Relaxed structures: SbS

In SbS, every S atom was replaced by O or Se. Each began in the structure of SbS, and the atoms and the lattice relaxed within its symmetry.

SbS (P-3m1), relaxed in optPBE-vdW (VASP):
{"group": "P-3m1", "cell": {"a": 4.025, "c": 22.921}, "sites": [["S", "2c", 0, 0, 0.3419], ["S", "2d", "1/3", "2/3", 0.0619], ["S", "2d", "1/3", "2/3", 0.7979], ["Sb", "2c", 0, 0, 0.1227], ["Sb", "2d", "1/3", "2/3", 0.2793], ["Sb", "2d", "1/3", "2/3", 0.5372]]}

SbS (P-3m1), relaxed in r2SCAN+rVV10 (our DFT code):
{"group": "P-3m1", "cell": {"a": 3.959, "c": 22.674}, "sites": [["S", "2c", 0, 0, 0.3406], ["S", "2d", "1/3", "2/3", 0.0611], ["S", "2d", "1/3", "2/3", 0.7991], ["Sb", "2c", 0, 0, 0.122], ["Sb", "2d", "1/3", "2/3", 0.2781], ["Sb", "2d", "1/3", "2/3", 0.5369]]}

SbS (P-3m1), relaxed in HSE06+D3(BJ) (our DFT code):
{"group": "P-3m1", "cell": {"a": 3.92, "c": 21.561}, "sites": [["S", "2c", 0, 0, 0.3489], ["S", "2d", "1/3", "2/3", 0.0596], ["S", "2d", "1/3", "2/3", 0.7958], ["Sb", "2c", 0, 0, 0.1227], ["Sb", "2d", "1/3", "2/3", 0.2837], ["Sb", "2d", "1/3", "2/3", 0.5383]]}

SbO (P-3m1), unstable to distortion according to a learned potential, relaxed in r2SCAN+D3(BJ) (our DFT code):
{"group": "P-3m1", "cell": {"a": 3.589, "c": 19.454}, "sites": [["O", "2c", 0, 0, 0.3017], ["O", "2d", "1/3", "2/3", 0.0638], ["O", "2d", "1/3", "2/3", 0.817], ["Sb", "2c", 0, 0, 0.1043], ["Sb", "2d", "1/3", "2/3", 0.2576], ["Sb", "2d", "1/3", "2/3", 0.5482]]}

SbO (P-3m1), unstable to distortion according to a learned potential, relaxed in rVV10 (our DFT code):
{"group": "P-3m1", "cell": {"a": 3.63, "c": 19.588}, "sites": [["O", "2c", 0, 0, 0.3096], ["O", "2d", "1/3", "2/3", 0.0635], ["O", "2d", "1/3", "2/3", 0.8132], ["Sb", "2c", 0, 0, 0.1055], ["Sb", "2d", "1/3", "2/3", 0.2614], ["Sb", "2d", "1/3", "2/3", 0.5508]]}

SbO (P-3m1), unstable to distortion according to a learned potential, relaxed in LDA (VASP):
{"group": "P-3m1", "cell": {"a": 3.532, "c": 18.85}, "sites": [["O", "2c", 0, 0, 0.3134], ["O", "2d", "1/3", "2/3", 0.0644], ["O", "2d", "1/3", "2/3", 0.8106], ["Sb", "2c", 0, 0, 0.1075], ["Sb", "2d", "1/3", "2/3", 0.2626], ["Sb", "2d", "1/3", "2/3", 0.5539]]}

SbO (P-3m1), unstable to distortion according to a learned potential, relaxed in HSE06+D3(BJ) (our DFT code):
{"group": "P-3m1", "cell": {"a": 3.558, "c": 18.921}, "sites": [["O", "2c", 0, 0, 0.3077], ["O", "2d", "1/3", "2/3", 0.0644], ["O", "2d", "1/3", "2/3", 0.8136], ["Sb", "2c", 0, 0, 0.1064], ["Sb", "2d", "1/3", "2/3", 0.2618], ["Sb", "2d", "1/3", "2/3", 0.5493]]}

SbSe (P-3m1), relaxed in optPBE-vdW (VASP):
{"group": "P-3m1", "cell": {"a": 4.161, "c": 23.363}, "sites": [["Sb", "2c", 0, 0, 0.1243], ["Sb", "2d", "1/3", "2/3", 0.2847], ["Sb", "2d", "1/3", "2/3", 0.5351], ["Se", "2c", 0, 0, 0.3514], ["Se", "2d", "1/3", "2/3", 0.0588], ["Se", "2d", "1/3", "2/3", 0.7947]]}

SbSe (P-3m1), relaxed in LDA (VASP):
{"group": "P-3m1", "cell": {"a": 4.068, "c": 21.857}, "sites": [["Sb", "2c", 0, 0, 0.1222], ["Sb", "2d", "1/3", "2/3", 0.2875], ["Sb", "2d", "1/3", "2/3", 0.5373], ["Se", "2c", 0, 0, 0.3581], ["Se", "2d", "1/3", "2/3", 0.0529], ["Se", "2d", "1/3", "2/3", 0.7945]]}

SbSe (P-3m1), relaxed in HSE06+D3(BJ) (our DFT code):
{"group": "P-3m1", "cell": {"a": 4.029, "c": 22.167}, "sites": [["Sb", "2c", 0, 0, 0.1237], ["Sb", "2d", "1/3", "2/3", 0.2874], ["Sb", "2d", "1/3", "2/3", 0.5362], ["Se", "2c", 0, 0, 0.3563], ["Se", "2d", "1/3", "2/3", 0.056], ["Se", "2d", "1/3", "2/3", 0.7938]]}

SbSe (P-3m1), relaxed in sX-LDA (VASP):
{"group": "P-3m1", "cell": {"a": 4.017, "c": 22.432}, "sites": [["Sb", "2c", 0, 0, 0.1253], ["Sb", "2d", "1/3", "2/3", 0.2864], ["Sb", "2d", "1/3", "2/3", 0.5352], ["Se", "2c", 0, 0, 0.3538], ["Se", "2d", "1/3", "2/3", 0.0592], ["Se", "2d", "1/3", "2/3", 0.7936]]}

SbSe (P-3m1), held on the lattice of SbS, relaxed in r2SCAN+D3(BJ) (our DFT code):
{"group": "P-3m1", "cell": {"a": 3.954, "c": 22.654}, "sites": [["Sb", "2c", 0, 0, 0.1228], ["Sb", "2d", "1/3", "2/3", 0.2861], ["Sb", "2d", "1/3", "2/3", 0.5363], ["Se", "2c", 0, 0, 0.3554], ["Se", "2d", "1/3", "2/3", 0.0545], ["Se", "2d", "1/3", "2/3", 0.7951]]}

SbSe (P-3m1), held on the lattice of SbS, relaxed in rVV10 (our DFT code):
{"group": "P-3m1", "cell": {"a": 4.053, "c": 22.284}, "sites": [["Sb", "2c", 0, 0, 0.1208], ["Sb", "2d", "1/3", "2/3", 0.2877], ["Sb", "2d", "1/3", "2/3", 0.5372], ["Se", "2c", 0, 0, 0.3587], ["Se", "2d", "1/3", "2/3", 0.0509], ["Se", "2d", "1/3", "2/3", 0.7952]]}

SbSe (P-3m1), held on the lattice of SbS, relaxed in LDA (VASP):
{"group": "P-3m1", "cell": {"a": 3.943, "c": 21.264}, "sites": [["Sb", "2c", 0, 0, 0.1207], ["Sb", "2d", "1/3", "2/3", 0.2884], ["Sb", "2d", "1/3", "2/3", 0.5391], ["Se", "2c", 0, 0, 0.3621], ["Se", "2d", "1/3", "2/3", 0.0482], ["Se", "2d", "1/3", "2/3", 0.795]]}

SbSe (P-3m1), held on the lattice of SbS, relaxed in HSE06+D3(BJ) (our DFT code):
{"group": "P-3m1", "cell": {"a": 3.92, "c": 21.567}, "sites": [["Sb", "2c", 0, 0, 0.1217], ["Sb", "2d", "1/3", "2/3", 0.2885], ["Sb", "2d", "1/3", "2/3", 0.5378], ["Se", "2c", 0, 0, 0.3603], ["Se", "2d", "1/3", "2/3", 0.0511], ["Se", "2d", "1/3", "2/3", 0.7944]]}
